Relaxed crystal structures

LiAgZr2F11 (C2/m), relaxed in r2SCAN:
{"group": "C2/m", "cell": {"a": 8.977, "b": 6.645, "c": 7.924, "beta": 117.23}, "sites": [["Ag", "2a", 0, 0, 0], ["Li", "2c", 0, 0, 0.5], ["Zr", "4i", 0.4843, 0, 0.753], ["F", "2d", 0, 0.5, 0.5], ["F", "4g", 0, 0.327, 0], ["F", "4i", 0.2428, 0, 0.6547], ["F", "4i", 0.256, 0, 0.0962], ["F", "8j", 0.0156, 0.2071, 0.3066]]}

AgCuZr2F11 (Cmmm), relaxed in r2SCAN:
{"group": "Cmmm", "cell": {"a": 8.237, "b": 7.862, "c": 7.034}, "sites": [["Ag", "2a", 0, 0, 0], ["Cu", "2b", 0.5, 0, 0], ["Zr", "4j", 0, 0.2347, 0.5], ["F", "2c", 0.5, 0, 0.5], ["F", "4k", 0, 0, 0.3415], ["F", "8n", 0, 0.2997, 0.2275], ["F", "4f", 0.25, 0.25, 0.5], ["F", "4g", 0.2787, 0, 0]]}

TlZrF6 (Fm-3m), relaxed in r2SCAN:
{"group": "Fm-3m", "cell": {"a": 8.798}, "sites": [["Tl", "4a", 0, 0, 0], ["Zr", "4b", 0.5, 0.5, 0.5], ["F", "24e", 0.2711, 0, 0]]}

Ag2Zr2F11 (Cmmm), relaxed in r2SCAN:
{"group": "Cmmm", "cell": {"a": 8.304, "b": 7.907, "c": 7.369}, "sites": [["Ag", "2a", 0, 0, 0], ["Ag", "2b", 0.5, 0, 0], ["Zr", "4j", 0, 0.2331, 0.5], ["F", "2c", 0.5, 0, 0.5], ["F", "4k", 0, 0, 0.3473], ["F", "8n", 0, 0.295, 0.2407], ["F", "4f", 0.25, 0.25, 0.5], ["F", "4g", 0.2522, 0, 0]]}

InZrF6 (Fm-3m), relaxed in r2SCAN:
{"group": "Fm-3m", "cell": {"a": 8.643}, "sites": [["In", "4a", 0, 0, 0], ["Zr", "4b", 0.5, 0.5, 0.5], ["F", "24e", 0.2666, 0, 0]]}

KZrTiF7 (Cmcm), relaxed in r2SCAN:
{"group": "Cmcm", "cell": {"a": 6.633, "b": 10.667, "c": 8.269}, "sites": [["K", "4a", 0, 0, 0], ["Ti", "4c", 0, 0.3039, 0.25], ["Zr", "4c", 0, 0.6916, 0.25], ["F", "4c", 0, 0.4998, 0.25], ["F", "8g", 0.3148, 0.3527, 0.25], ["F", "8g", 0.1926, 0.1399, 0.25], ["F", "8f", 0, 0.2992, 0.5056]]}
